Relaxed structures: I-42d SiO2(110) on R-3m SrNiF6(10-10)

2 cells of SiO2(110) on 1 of SrNiF6(10-10), with [1-10] along [0001]; the film is strained by −3.5% and −4.5% in the plane and +1.4% along its normal. The learned potential PET-MAD placed the film on the substrate, for up to three pairs of terminations. DFT then relaxed up to 6 Å on each side of the interface, with the rest of the substrate held and the rest of the film rigid, and the same atoms of each slab alone.

The interface (54 F, 9 Ni, 44 O, 22 Si and 9 Sr atoms), relaxed in r2SCAN+rVV10:
138
Lattice="6.6016 0 0 0 7.0419 0 0 0 51.84" pbc="T T F"
F 4.314 7.032 6.649
F 6.526 1.197 7.293
F 6.535 5.846 7.305
Ni 5.45 0 8.002
Sr 2.124 0 8.244
F 4.389 1.268 8.722
F 6.538 3.511 8.728
F 4.393 5.772 8.729
F 2.123 2.315 9.27
F 2.119 4.729 9.264
F 6.509 0.005 9.457
Ni 1.083 3.522 10.059
Sr 4.429 3.521 10.155
F 0.07 2.296 10.84
F 0.068 4.75 10.834
F 2.215 7.038 10.779
F 2.225 3.526 11.439
F 4.356 1.223 11.456
F 4.36 5.82 11.461
Ni 3.297 0 12.188
Sr 6.588 0 12.164
F 4.428 3.521 12.799
F 2.228 1.227 12.892
F 2.228 5.815 12.892
F 6.575 2.294 13.507
F 6.575 4.748 13.507
F 4.374 0 13.6
Sr 2.2 3.521 14.216
Ni 5.501 3.521 14.216
F 0.027 0 14.832
F 4.428 2.294 14.925
F 4.428 4.748 14.925
F 2.174 1.227 15.54
F 2.174 5.815 15.54
F 6.575 3.521 15.633
Ni 1.1 0 16.249
Sr 4.401 0 16.249
F 2.228 3.521 16.865
F 0.027 1.227 16.957
F 0.027 5.815 16.957
F 4.374 2.294 17.573
F 4.374 4.748 17.573
F 2.174 0 17.666
Sr 0 3.521 18.282
Ni 3.301 3.521 18.282
F 4.428 0 18.898
F 2.228 2.294 18.99
F 2.228 4.748 18.99
F 6.575 1.227 19.606
F 6.575 5.815 19.606
F 4.367 3.525 19.695
Ni 5.506 0 20.307
Sr 2.203 7.019 20.335
F 0.027 3.556 20.932
F 4.447 1.226 21.024
F 4.44 5.829 21.044
F 2.139 2.223 21.628
F 2.209 4.681 21.609
F 6.579 7.03 21.717
Ni 1.118 3.494 22.341
Sr 4.402 3.515 22.337
F 6.598 2.293 22.998
F 0.09 4.72 23.117
F 2.116 6.708 23.18
F 4.176 1.081 23.655
F 2.209 3.445 23.724
F 4.368 5.609 23.84
Sr 6.468 0.188 24.275
Ni 3.269 6.861 24.525
F 2.134 0.959 25.233
O 6.015 2.224 25.565
F 2.217 5.422 25.565
F 4.394 6.943 25.881
Si 0.055 2.375 26.993
O 1.165 3.583 27.017
Si 2.265 4.722 27.047
O 3.756 4.207 27.3
O 0.68 0.939 27.46
O 1.993 5.879 28.111
O 5.648 2.695 28.235
Si 4.288 3.427 28.622
Si 0.923 6.96 28.66
O 3.071 2.465 29.072
O 6.219 6.134 29.12
O 4.575 4.352 29.923
O 1.453 0.658 29.992
Si 2.66 1.641 30.388
Si 5.876 5.191 30.387
O 3.944 0.787 30.839
O 0.536 4.269 30.814
O 2.234 2.535 31.663
O 5.523 6.012 31.73
Si 0.968 3.418 32.127
Si 4.269 6.939 32.127
O 6.31 2.523 32.576
O 3.009 6.044 32.576
O 4.661 0.759 33.43
O 1.361 4.28 33.43
Si 5.92 1.658 33.879
Si 2.619 5.179 33.879
O 0.577 0.761 34.328
O 3.878 4.282 34.328
O 5.526 2.52 35.181
O 2.226 6.041 35.181
Si 4.269 3.418 35.631
Si 0.968 6.939 35.631
O 3.009 2.523 36.08
O 6.31 6.044 36.08
O 1.361 0.759 36.934
O 4.661 4.28 36.934
Si 2.619 1.658 37.382
Si 5.92 5.179 37.382
O 3.878 0.761 37.832
O 0.577 4.282 37.832
O 2.226 2.52 38.685
O 5.526 6.041 38.685
Si 0.968 3.418 39.135
Si 4.269 6.939 39.135
O 6.31 2.523 39.584
O 3.009 6.044 39.584
O 4.656 0.759 40.444
O 1.356 4.28 40.444
Si 5.919 1.658 40.884
Si 2.618 5.179 40.884
O 0.575 0.764 41.347
O 3.876 4.285 41.347
O 5.532 2.527 42.185
O 2.231 6.048 42.185
Si 4.266 3.417 42.645
Si 0.965 6.938 42.645
O 2.994 2.515 43.071
O 6.295 6.036 43.071
O 1.421 0.739 43.947
O 4.722 4.26 43.947
Si 2.867 1.381 44.214
Si 6.167 4.902 44.214
O 3.973 0.937 45.14
O 0.672 4.458 45.14

The strained slab of I-42d SiO2(110) alone (44 O and 22 Si atoms), relaxed in r2SCAN+rVV10:
66
Lattice="6.6016 0 0 0 7.0419 0 0 0 33.6" pbc="T T F"
O 5.544 1.932 7.245
Si 6.513 1.883 8.406
O 1.146 3.046 8.502
O 0.752 0.5 8.799
O 3.813 3.947 8.885
Si 2.24 3.86 9.241
O 1.823 5.288 9.821
O 5.738 2.234 9.924
Si 4.484 3.161 10.143
Si 0.893 6.611 10.063
O 2.908 2.547 10.552
O 6.081 6.038 10.608
O 1.486 0.431 11.323
O 4.656 4.076 11.471
Si 2.525 1.525 11.823
Si 5.819 5.11 11.886
O 3.876 0.783 12.293
O 0.548 4.292 12.302
O 2.058 2.391 13.094
O 5.41 5.943 13.199
Si 0.881 3.383 13.586
Si 4.182 6.904 13.586
O 6.223 2.487 14.036
O 2.922 6.008 14.036
O 4.575 0.723 14.889
O 1.274 4.244 14.889
Si 5.833 1.623 15.338
Si 2.532 5.144 15.338
O 0.491 0.725 15.788
O 3.792 4.246 15.788
O 5.44 2.484 16.64
O 2.139 6.005 16.64
Si 4.182 3.383 17.09
Si 0.881 6.904 17.09
O 2.922 2.487 17.54
O 6.223 6.008 17.54
O 1.274 0.723 18.393
O 4.575 4.244 18.393
Si 2.532 1.623 18.842
Si 5.833 5.144 18.842
O 3.792 0.725 19.292
O 0.491 4.246 19.292
O 2.139 2.484 20.144
O 5.44 6.005 20.144
Si 0.881 3.383 20.594
Si 4.182 6.904 20.594
O 6.223 2.487 21.044
O 2.922 6.008 21.044
O 4.57 0.723 21.903
O 1.269 4.244 21.903
Si 5.833 1.622 22.343
Si 2.532 5.143 22.343
O 0.488 0.729 22.806
O 3.789 4.25 22.806
O 5.445 2.491 23.644
O 2.144 6.012 23.644
Si 4.18 3.381 24.105
Si 0.879 6.902 24.105
O 2.908 2.479 24.53
O 6.208 6 24.53
O 1.335 0.703 25.407
O 4.635 4.224 25.407
Si 2.78 1.345 25.673
Si 6.081 4.866 25.673
O 3.887 0.901 26.599
O 0.586 4.422 26.599
